Relaxed surfaces of SiTiS (P4/nmm)

Miller indices refer to the conventional cell with roughly a = 3.4 Å, c = 7.6 Å. A slab's termination, or an adsorbate's site, needn't be the most stable one. Unless it was free, the lattice is the bulk crystal's, which may come from another functional.

A (001) slab (4 S, 4 Si and 4 Ti atoms), relaxed in RPBE:
12
Lattice="3.4451 0 0 0 3.4451 0 0 0 28.2819" pbc="T T F"
S 2.584 2.584 7.279
Ti 0.861 0.861 8.225
Si 2.584 0.861 10.276
Si 0.861 2.584 10.276
Ti 2.584 2.584 12.358
S 0.861 0.861 13.198
S 2.584 2.584 15.084
Ti 0.861 0.861 15.924
Si 2.584 0.861 18.006
Si 0.861 2.584 18.006
Ti 2.584 2.584 20.057
S 0.861 0.861 21.003

A (001) slab with CO added as an adsorbate (1 C, 1 O, 16 S, 16 Si and 16 Ti atoms), relaxed in RPBE with the first 24 atoms held:
50
Lattice="6.8901 0 0 0 6.8901 0 0 0 28.2819" pbc="T T F"
S 2.584 2.584 6.029
S 6.029 2.584 6.029
S 2.584 6.029 6.029
S 6.029 6.029 6.029
Ti 0.861 0.861 6.975
Ti 4.306 0.861 6.975
Ti 0.861 4.306 6.975
Ti 4.306 4.306 6.975
Si 2.584 0.861 9.026
Si 6.029 0.861 9.026
Si 0.861 2.584 9.026
Si 4.306 2.584 9.026
Si 2.584 4.306 9.026
Si 6.029 4.306 9.026
Si 0.861 6.029 9.026
Si 4.306 6.029 9.026
Ti 2.584 2.584 11.108
Ti 6.029 2.584 11.108
Ti 2.584 6.029 11.108
Ti 6.029 6.029 11.108
S 0.861 0.861 11.948
S 4.306 0.861 11.948
S 0.861 4.306 11.948
S 4.306 4.306 11.948
S 2.583 2.584 13.832
S 6.028 2.584 13.831
S 2.583 6.029 13.831
S 6.028 6.029 13.835
Ti 0.864 0.865 14.674
Ti 4.302 0.865 14.674
Ti 0.864 4.302 14.674
Ti 4.302 4.302 14.674
Si 6.028 0.865 16.746
Si 6.028 4.303 16.746
Si 0.864 6.029 16.746
Si 4.302 6.029 16.746
Si 2.583 0.863 16.772
Si 0.862 2.584 16.772
Si 4.304 2.584 16.772
Si 2.583 4.305 16.772
Ti 6.028 2.584 18.814
Ti 2.583 6.029 18.814
Ti 6.028 6.029 18.772
Ti 2.583 2.584 18.894
S 0.821 0.822 19.753
S 4.344 0.822 19.754
S 0.821 4.345 19.753
S 4.344 4.345 19.754
C 2.581 2.584 21.138
O 2.579 2.584 22.282

A (001) slab with CO added as an adsorbate (1 C, 1 O, 16 S, 16 Si and 16 Ti atoms), relaxed in RPBE with the first 24 atoms held:
50
Lattice="6.8901 0 0 0 6.8901 0 0 0 28.2819" pbc="T T F"
S 2.584 2.584 6.029
S 6.029 2.584 6.029
S 2.584 6.029 6.029
S 6.029 6.029 6.029
Ti 0.861 0.861 6.975
Ti 4.306 0.861 6.975
Ti 0.861 4.306 6.975
Ti 4.306 4.306 6.975
Si 2.584 0.861 9.026
Si 6.029 0.861 9.026
Si 0.861 2.584 9.026
Si 4.306 2.584 9.026
Si 2.584 4.306 9.026
Si 6.029 4.306 9.026
Si 0.861 6.029 9.026
Si 4.306 6.029 9.026
Ti 2.584 2.584 11.108
Ti 6.029 2.584 11.108
Ti 2.584 6.029 11.108
Ti 6.029 6.029 11.108
S 0.861 0.861 11.948
S 4.306 0.861 11.948
S 0.861 4.306 11.948
S 4.306 4.306 11.948
S 2.584 2.584 13.833
S 6.029 2.584 13.833
S 2.584 6.029 13.833
S 6.029 6.029 13.833
Ti 0.861 0.861 14.674
Ti 4.306 0.861 14.674
Ti 0.861 4.306 14.674
Ti 4.306 4.306 14.674
Si 2.583 0.861 16.76
Si 6.028 0.861 16.76
Si 0.861 2.583 16.76
Si 4.306 2.584 16.76
Si 2.583 4.306 16.76
Si 6.029 4.306 16.76
Si 0.861 6.029 16.76
Si 4.306 6.029 16.76
Ti 2.584 2.584 18.812
Ti 6.028 2.584 18.813
Ti 2.584 6.028 18.812
Ti 6.028 6.028 18.812
S 0.861 0.86 19.761
S 4.305 0.86 19.76
S 0.861 4.306 19.761
S 4.305 4.306 19.76
C 6.882 2.463 23.789
O 0.89 2.197 24.437
